Relaxed structures from a DFT study of a free-standing (100) film of 2 cation layers cut from polar orthorhombic (Pca21) Hf0.5Zr0.5O2; polar axis c, Hf and Zr in alternate planes, with 2 H2O taken up on each face per 26 Å² cell

They can include metastable forms, forms that only their symmetry keeps from distorting, and reference structures, such as a clean host or a free molecule. Many lattices were held, and may come from another functional. Learned potentials proposed many of the starting structures, and made any amorphous part.

A film (8 H, 2 Hf, 12 O and 2 Zr atoms), relaxed in r2SCAN+rVV10:
24
Lattice="5.0387 0 0 0 5.0614 0 0 0 21.5" pbc="T T F"
H 4.958 2.528 7.003
O 0.1 3.428 7.294
H 2.662 0.252 7.358
H 4.257 3.862 7.502
O 2.975 4.764 8.084
O 2.369 2.184 8.379
H 1.113 1.169 8.525
O 0.355 0.544 8.689
Zr 1.376 3.679 9.234
Hf 3.641 1.198 9.614
O 4.659 3.01 10.034
O 2.312 4.974 10.595
O 2.321 2.422 10.938
O 4.676 0.488 11.459
Zr 3.647 3.72 11.919
Hf 1.388 1.137 12.277
O 0.381 3.028 12.819
H 1.133 3.665 12.988
O 2.355 4.679 13.143
O 2.964 2.172 13.452
H 4.264 1.289 13.996
O 0.121 0.867 14.179
H 2.642 2.715 14.178
H 5.012 5.031 14.497

A film (8 H, 2 Hf, 12 O and 2 Zr atoms), relaxed in r2SCAN+rVV10:
24
Lattice="5.0387 0 0 0 5.0614 0 0 0 21.9" pbc="T T F"
H 0.871 3.494 6.982
O 0.371 3.546 7.799
H 2.32 1.695 8.05
H 3.658 4.286 8.205
H 0.317 0.549 8.296
O 3.012 4.885 8.624
O 2.676 2.337 8.672
O 0.469 0.662 9.246
Zr 1.358 3.702 9.616
Hf 3.677 1.183 10.12
O 4.664 3.065 10.502
O 2.28 4.991 11.078
O 2.322 2.423 11.305
O 4.67 0.518 11.894
Zr 3.633 3.729 12.339
Hf 1.403 1.143 12.702
O 0.383 3.046 13.24
H 1.127 3.683 13.426
O 2.366 4.7 13.601
O 2.959 2.194 13.85
H 4.271 1.294 14.416
O 0.125 0.877 14.602
H 2.637 2.749 14.568
H 5.016 5.041 14.918

A film (8 H, 2 Hf, 12 O and 2 Zr atoms), relaxed in r2SCAN+rVV10:
24
Lattice="5.0387 0 0 0 5.0614 0 0 0 22.3" pbc="T T F"
H 0.642 3.17 7.019
O 0.356 3.658 7.792
H 2.326 1.684 8.024
H 3.677 4.304 8.222
H 0.332 0.537 8.272
O 2.685 2.364 8.604
O 3.03 4.893 8.66
O 0.479 0.699 9.217
Zr 1.388 3.731 9.591
Hf 3.672 1.22 10.113
O 4.673 3.098 10.495
O 2.292 5.017 11.133
O 2.288 2.47 11.207
O 4.693 0.574 11.824
Zr 3.674 3.746 12.233
Hf 1.397 1.201 12.736
O 0.492 3.18 13.117
O 3.014 2.334 13.686
O 2.635 4.885 13.735
H 3.671 1.746 14.116
H 0.327 3.002 14.058
H 2.257 4.197 14.29
O 0.324 1.091 14.506
H 0.623 0.616 15.281
